Relaxed structures: Pm-3m Sr3SnO(110) on Im-3m Cs(110)

3 cells of Sr3SnO(110) on 4 of Cs(110), with [1-11] along [1-10]; the film is strained by −2.0% and −2.0% in the plane and +1.1% along its normal. The learned potential PET-MAD placed the film on the substrate, for up to three pairs of terminations. DFT then relaxed up to 6 Å on each side of the interface, with the rest of the substrate held and the rest of the film rigid, and the same atoms of each slab alone.

The interface (12 Cs, 12 O, 12 Sn and 36 Sr atoms), relaxed in r2SCAN+rVV10:
72
Lattice="-7.1136 5.0301 0 -7.1136 -10.0602 0 0 0 40.32" pbc="T T F"
Cs -8.891 -5.031 7.388
Cs -10.669 -0.001 7.388
Cs -5.334 -0.001 7.388
Cs -7.112 5.029 7.388
Cs -5.335 -7.545 11.737
Cs -7.114 -2.515 11.737
Cs -1.778 -2.515 11.737
Cs -3.557 2.515 11.737
Cs -5.557 0.167 15.175
Cs -4.106 -4.099 16.078
Cs -9.214 -4.461 16.568
Cs -7.09 4.362 16.613
Sr -5.916 -6.516 19.02
Sr -8.249 0.263 19.017
Sr -3.52 1.963 19.005
Sr -5.131 -1.057 20.266
Sr -9.893 -2.639 20.481
O -2.919 0.16 20.55
Sr -7.57 -9.346 20.557
Sn -8.733 -5.953 20.59
Sn -3.991 -4.323 20.558
O -12.392 -3.2 20.582
O -7.619 -1.516 20.551
Sn -6.374 2.445 20.564
Sr -11.695 -5.123 22.113
Sr -6.938 -3.432 22.131
Sr -2.252 -1.782 22.124
Sr -5.762 -6.812 22.488
Sr -8.075 -0.099 22.465
Sr -3.467 1.54 22.467
Sr -8.786 -5.847 24.131
Sr -4.027 -4.176 24.144
Sn -7.583 -9.265 24.165
O -11.152 -6.707 24.172
O -6.397 -5.03 24.174
Sn -9.931 -2.557 24.159
Sn -5.193 -0.899 24.172
O -8.77 1.677 24.166
Sr -6.422 2.567 24.154
Sr -5.81 -6.704 25.977
Sr -11.738 -5.027 25.977
Sr -6.995 -3.35 25.977
Sr -2.253 -1.674 25.977
Sr -8.181 0.003 25.977
Sr -3.439 1.68 25.977
Sr -7.6 -9.185 27.797
Sn -8.755 -5.912 27.803
Sn -4.012 -4.236 27.803
O -12.329 -3.357 27.802
Sr -9.972 -2.478 27.797
O -7.587 -1.681 27.802
Sr -5.229 -0.801 27.797
O -2.845 -0.004 27.802
Sn -6.384 2.471 27.803
Sr -11.691 -5.154 29.489
Sr -6.949 -3.478 29.489
Sr -2.207 -1.801 29.489
Sr -5.781 -6.783 29.829
Sr -8.152 -0.077 29.829
Sr -3.41 1.6 29.829
Sn -7.557 -9.306 31.35
Sn -9.928 -2.599 31.35
Sn -5.186 -0.922 31.35
O -11.221 -6.493 31.513
O -6.479 -4.816 31.513
O -8.85 1.891 31.513
Sr -8.717 -6.025 31.657
Sr -3.974 -4.348 31.657
Sr -6.346 2.358 31.657
Sr -11.888 -4.607 32.926
Sr -7.146 -2.931 32.926
Sr -2.403 -1.254 32.926

The strained slab of Pm-3m Sr3SnO(110) alone (12 O, 12 Sn and 36 Sr atoms), relaxed in r2SCAN+rVV10:
60
Lattice="-7.1136 5.0301 0 -7.1136 -10.0602 0 0 0 28" pbc="T T F"
Sr -5.96 -6.283 7.058
Sr -8.33 0.423 7.058
Sr -3.589 2.102 7.057
Sr -7.533 -9.379 8.365
Sr -9.904 -2.671 8.367
Sr -5.16 -0.995 8.366
O -12.411 -3.125 8.489
O -7.667 -1.449 8.49
O -2.926 0.229 8.489
Sn -8.743 -5.956 8.666
Sn -4 -4.28 8.666
Sn -6.372 2.427 8.666
Sr -11.718 -5.086 10.183
Sr -6.975 -3.409 10.183
Sr -2.232 -1.733 10.185
Sr -5.77 -6.818 10.479
Sr -8.14 -0.111 10.479
Sr -3.398 1.565 10.479
Sn -7.571 -9.27 12.165
O -11.148 -6.699 12.186
Sr -8.781 -5.845 12.179
O -6.405 -5.022 12.186
Sr -4.039 -4.169 12.179
Sn -9.942 -2.563 12.165
Sn -5.199 -0.886 12.166
O -8.776 1.685 12.186
Sr -6.41 2.538 12.18
Sr -5.812 -6.699 14
Sr -11.74 -5.023 14
Sr -6.997 -3.346 14
Sr -2.255 -1.669 14
Sr -8.183 0.007 14
Sr -3.44 1.684 14
Sr -7.602 -9.18 15.82
Sn -8.757 -5.908 15.826
Sn -4.014 -4.231 15.826
O -12.331 -3.353 15.825
Sr -9.973 -2.474 15.82
O -7.589 -1.676 15.825
Sr -5.231 -0.797 15.82
O -2.847 0 15.825
Sn -6.386 2.475 15.826
Sr -11.693 -5.15 17.513
Sr -6.951 -3.473 17.513
Sr -2.208 -1.796 17.513
Sr -5.783 -6.779 17.853
Sr -8.154 -0.072 17.853
Sr -3.412 1.604 17.853
Sn -7.559 -9.301 19.374
Sn -9.93 -2.594 19.374
Sn -5.187 -0.918 19.374
O -11.223 -6.488 19.536
O -6.481 -4.811 19.536
O -8.852 1.895 19.536
Sr -8.719 -6.021 19.68
Sr -3.976 -4.344 19.68
Sr -6.347 2.363 19.68
Sr -11.89 -4.603 20.95
Sr -7.148 -2.926 20.95
Sr -2.405 -1.25 20.95
